Relaxed structures from a DFT study of CH3C(CH2)NH2 adsorbed on Al-terminated θ-CuAl2(001)

They can include metastable forms and reference structures, such as a clean host or a free molecule. Learned potentials proposed many of the starting structures, and made any amorphous part.

A slab (Al64C3Cu24H7N), relaxed in rev-vdW-DF2 with the first 48 atoms held:
99
Lattice="12.0884 0 0 0 12.0884 0 0 0 25" pbc="T T F"
Al 3.979 0.957 6
Al 10.023 0.957 6
Al 0.957 2.065 6
Al 7.001 2.065 6
Al 5.088 3.979 6
Al 11.132 3.979 6
Al 2.065 5.088 6
Al 8.11 5.088 6
Al 3.979 7.001 6
Al 10.023 7.001 6
Al 0.957 8.11 6
Al 7.001 8.11 6
Al 5.088 10.023 6
Al 11.132 10.023 6
Al 2.065 11.132 6
Al 8.11 11.132 6
Cu 0 0 7.218
Cu 6.044 0 7.218
Cu 3.022 3.022 7.218
Cu 9.066 3.022 7.218
Cu 0 6.044 7.218
Cu 6.044 6.044 7.218
Cu 3.022 9.066 7.218
Cu 9.066 9.066 7.218
Al 2.065 0.957 8.435
Al 8.11 0.957 8.435
Al 5.088 2.065 8.435
Al 11.132 2.065 8.435
Al 0.957 3.979 8.435
Al 7.001 3.979 8.435
Al 3.979 5.088 8.435
Al 10.023 5.088 8.435
Al 2.065 7.001 8.435
Al 8.11 7.001 8.435
Al 5.088 8.11 8.435
Al 11.132 8.11 8.435
Al 0.957 10.023 8.435
Al 7.001 10.023 8.435
Al 3.979 11.132 8.435
Al 10.023 11.132 8.435
Cu 0 0 9.653
Cu 6.044 0 9.653
Cu 3.022 3.022 9.653
Cu 9.066 3.022 9.653
Cu 0 6.044 9.653
Cu 6.044 6.044 9.653
Cu 3.022 9.066 9.653
Cu 9.066 9.066 9.653
Al 10.02 0.928 10.813
Al 0.981 2.049 10.807
Al 7 2.075 10.828
Al 5.106 3.98 10.809
Al 11.166 3.954 10.816
Al 2.077 5.101 10.8
Al 8.134 5.111 10.803
Al 3.961 6.99 10.804
Al 10.027 7.008 10.85
Al 0.942 8.132 10.815
Al 6.987 8.137 10.821
Al 5.084 10.03 10.795
Al 11.143 10.02 10.809
Al 8.117 11.139 10.818
Al 3.943 0.929 10.888
Al 2.083 11.142 10.922
Cu 3.037 3.029 12.111
Cu 9.079 3.01 12.116
Cu 6.039 6.069 12.112
Cu 12.072 6.056 12.127
Cu 3.005 9.056 12.095
Cu 9.068 9.061 12.131
Cu 0.03 12.08 12.137
Cu 6.025 0.026 12.153
Al 5.21 2.211 13.049
Al 8.195 0.884 13.09
Al 11.14 2.1 13.087
Al 0.939 3.999 13.089
Al 7.056 4.043 13.14
Al 3.96 5.126 13.105
Al 9.982 5.108 13.102
Al 2.078 6.966 13.1
Al 8.134 6.966 13.105
Al 5.1 8.138 13.087
Al 11.251 8.243 13.082
Al 6.976 10.004 13.1
Al 10.053 11.103 13.146
Al 4.133 10.96 13.222
Al 1.751 1.302 13.347
Al 1.016 10.084 13.277
C 3.16 11.336 15.02
C 2.596 0.67 15.056
N 1.962 10.404 15.056
H 3.423 1.378 15.248
H 2.287 9.46 15.311
H 1.324 10.7 15.815
H 1.903 0.778 15.922
H 4.401 9.999 16.243
C 4.044 11.043 16.231
H 4.932 11.693 16.221
H 3.498 11.237 17.176

A slab (Al64C3Cu24H7N), relaxed in rev-vdW-DF2 with the first 48 atoms held:
99
Lattice="12.0884 0 0 0 12.0884 0 0 0 25" pbc="T T F"
Al 3.979 0.957 6
Al 10.023 0.957 6
Al 0.957 2.065 6
Al 7.001 2.065 6
Al 5.088 3.979 6
Al 11.132 3.979 6
Al 2.065 5.088 6
Al 8.11 5.088 6
Al 3.979 7.001 6
Al 10.023 7.001 6
Al 0.957 8.11 6
Al 7.001 8.11 6
Al 5.088 10.023 6
Al 11.132 10.023 6
Al 2.065 11.132 6
Al 8.11 11.132 6
Cu 0 0 7.218
Cu 6.044 0 7.218
Cu 3.022 3.022 7.218
Cu 9.066 3.022 7.218
Cu 0 6.044 7.218
Cu 6.044 6.044 7.218
Cu 3.022 9.066 7.218
Cu 9.066 9.066 7.218
Al 2.065 0.957 8.435
Al 8.11 0.957 8.435
Al 5.088 2.065 8.435
Al 11.132 2.065 8.435
Al 0.957 3.979 8.435
Al 7.001 3.979 8.435
Al 3.979 5.088 8.435
Al 10.023 5.088 8.435
Al 2.065 7.001 8.435
Al 8.11 7.001 8.435
Al 5.088 8.11 8.435
Al 11.132 8.11 8.435
Al 0.957 10.023 8.435
Al 7.001 10.023 8.435
Al 3.979 11.132 8.435
Al 10.023 11.132 8.435
Cu 0 0 9.653
Cu 6.044 0 9.653
Cu 3.022 3.022 9.653
Cu 9.066 3.022 9.653
Cu 0 6.044 9.653
Cu 6.044 6.044 9.653
Cu 3.022 9.066 9.653
Cu 9.066 9.066 9.653
Al 5.125 9.993 10.737
Al 10.018 0.938 10.809
Al 0.968 2.059 10.8
Al 7.004 2.087 10.812
Al 5.099 3.984 10.821
Al 11.163 3.96 10.818
Al 2.069 5.096 10.818
Al 8.134 5.113 10.796
Al 3.95 6.993 10.818
Al 0.951 8.122 10.804
Al 7.008 8.115 10.825
Al 11.16 10.009 10.812
Al 8.128 11.142 10.807
Al 3.941 0.916 10.888
Al 10.035 7.011 10.854
Al 2.051 11.124 10.966
Cu 6.054 0.031 12.114
Cu 3.046 3.016 12.137
Cu 9.097 3.01 12.113
Cu 12.075 6.042 12.128
Cu 6.026 6.063 12.12
Cu 2.993 9.065 12.133
Cu 9.08 9.051 12.135
Cu 12.082 12.066 12.101
Al 5.244 2.234 13.032
Al 8.166 0.923 13.101
Al 11.176 2.069 13.094
Al 0.944 3.954 13.104
Al 9.988 5.105 13.101
Al 3.898 5.173 13.09
Al 8.131 6.955 13.109
Al 5.114 8.147 13.085
Al 11.298 8.252 13.063
Al 6.994 10.015 13.086
Al 4.174 10.936 13.111
Al 10.006 11.139 13.104
Al 1.933 1.082 13.206
Al 7.096 4.063 13.153
Al 2.02 7.022 13.153
Al 1.047 10.111 13.448
N 3.801 11.644 14.938
C 2.41 0.167 15.024
H 4.512 0.287 15.095
C 1.45 11.079 15.183
H 0.467 11.462 15.51
H 3.916 10.957 15.704
H 1.802 10.398 15.991
H 3.108 1.966 16.067
C 2.385 1.142 16.198
H 1.386 1.592 16.299
H 2.617 0.622 17.149
